Relaxed structures: AlP/In0.25Al0.75P on In0.25Al0.75P(110)

Each layer is strained to the substrate's lattice, and an alloy is one quasirandom cell.

Bulk AlP, strained in its (110) plane (AlP), relaxed in r2SCAN+rVV10:
{"group": "Imm2", "cell": {"a": 3.821, "b": 3.938, "c": 5.569}, "sites": [["Al", "2a", 0, 0, 0.252], ["P", "2b", 0, 0.5, 0.498]]}

A superlattice of the two layers (56 Al, 8 In and 64 P atoms), relaxed in r2SCAN:
128
Lattice="7.8758 0 0 0 11.138 0 0 0 31.0159" pbc="T T T"
Al 0 0.007 0.941
Al 3.938 0.009 0.92
P 1.97 4.194 0.938
Al 0.001 5.568 0.927
Al 3.937 5.569 0.932
P 5.907 9.778 0.922
P 5.906 4.202 0.952
P 1.969 9.78 0.955
P 3.939 1.418 2.839
P 7.875 1.421 2.849
P 0.001 6.987 2.838
P 3.938 6.987 2.841
Al 5.906 8.359 2.835
Al 1.97 2.789 2.85
Al 5.906 2.79 2.856
Al 1.97 8.358 2.854
Al 0 0.004 4.754
Al 3.939 0.004 4.753
P 1.97 4.206 4.757
P 5.907 4.206 4.761
Al 0 5.576 4.754
Al 3.939 5.575 4.754
P 1.969 9.773 4.761
P 5.907 9.77 4.752
P 0 1.421 6.66
P 3.939 1.418 6.668
Al 1.97 2.791 6.666
Al 5.907 2.791 6.666
P 0 6.988 6.668
P 3.938 6.989 6.665
Al 1.97 8.357 6.667
Al 5.907 8.358 6.667
Al 0 0.003 8.564
Al 3.939 0.004 8.582
P 1.97 4.205 8.577
P 5.906 4.206 8.573
Al 0 5.576 8.583
Al 3.939 5.578 8.577
P 1.969 9.774 8.572
P 5.908 9.771 8.581
P 0 1.414 10.467
P 3.939 1.413 10.5
Al 1.969 2.783 10.481
Al 5.908 2.784 10.475
P 0.001 6.991 10.498
P 3.938 6.999 10.485
Al 1.968 8.365 10.483
Al 5.909 8.366 10.503
Al 0.001 0.011 12.382
Al 3.938 0.008 12.424
P 1.975 4.203 12.383
P 5.902 4.21 12.369
Al 0.002 5.569 12.408
Al 3.938 5.565 12.379
P 1.969 9.776 12.393
P 5.908 9.774 12.428
P 7.874 1.498 14.225
Al 1.987 2.812 14.306
Al 5.893 2.808 14.277
P 0 6.983 14.325
P 3.938 6.952 14.298
Al 1.985 8.318 14.269
Al 5.891 8.318 14.317
P 3.946 1.412 14.356
P 5.908 4.231 16.162
P 1.969 4.261 16.187
Al 3.954 5.581 16.242
P 2.068 9.698 16.157
In 7.853 11.089 16.228
Al 7.86 5.586 16.251
P 5.805 9.608 16.294
Al 3.956 11.09 16.252
P 3.938 1.197 18.257
P 0 1.283 18.349
In 1.99 2.796 18.261
In 5.886 2.796 18.255
P 4.035 6.836 18.266
P 7.778 6.861 18.262
In 1.982 8.313 18.266
Al 5.891 8.302 18.284
P 5.906 9.705 20.24
P 5.897 4.246 20.326
P 1.977 4.27 20.316
Al 3.95 5.576 20.265
Al 7.86 5.581 20.267
P 1.967 9.79 20.331
Al 3.953 11.096 20.27
Al 7.859 11.099 20.277
P 7.868 1.484 22.095
P 3.949 1.4 22.184
Al 1.985 2.8 22.172
Al 5.893 2.792 22.173
P -0.001 6.991 22.185
P 3.937 6.967 22.176
Al 1.982 8.317 22.171
Al 5.892 8.315 22.173
P 5.907 4.224 24.048
P 1.969 4.248 24.056
Al 3.952 5.572 24.106
Al 7.861 5.576 24.102
P 5.806 9.617 24.143
P 2.066 9.702 24.052
Al 3.955 11.093 24.099
In 7.855 11.098 24.118
P 3.938 1.204 26.103
In 1.992 2.804 26.14
In 5.884 2.804 26.148
P 4.036 6.823 26.132
P 7.778 6.856 26.11
In 1.984 8.305 26.15
Al 5.889 8.295 26.126
P 0 1.293 26.242
Al 3.953 5.586 28.149
Al 7.86 5.589 28.122
P 5.906 9.702 28.073
Al 3.955 11.095 28.107
P 5.903 4.246 28.227
P 1.972 4.275 28.2
P 1.969 9.791 28.205
Al 7.858 11.094 28.158
P 3.943 1.41 30.004
P 7.87 1.411 30.041
Al 1.968 2.781 30.04
P 0 6.998 30.036
P 3.937 7.004 30.049
Al 5.907 8.355 30.031
Al 5.907 2.777 30.07
Al 1.968 8.357 30.075
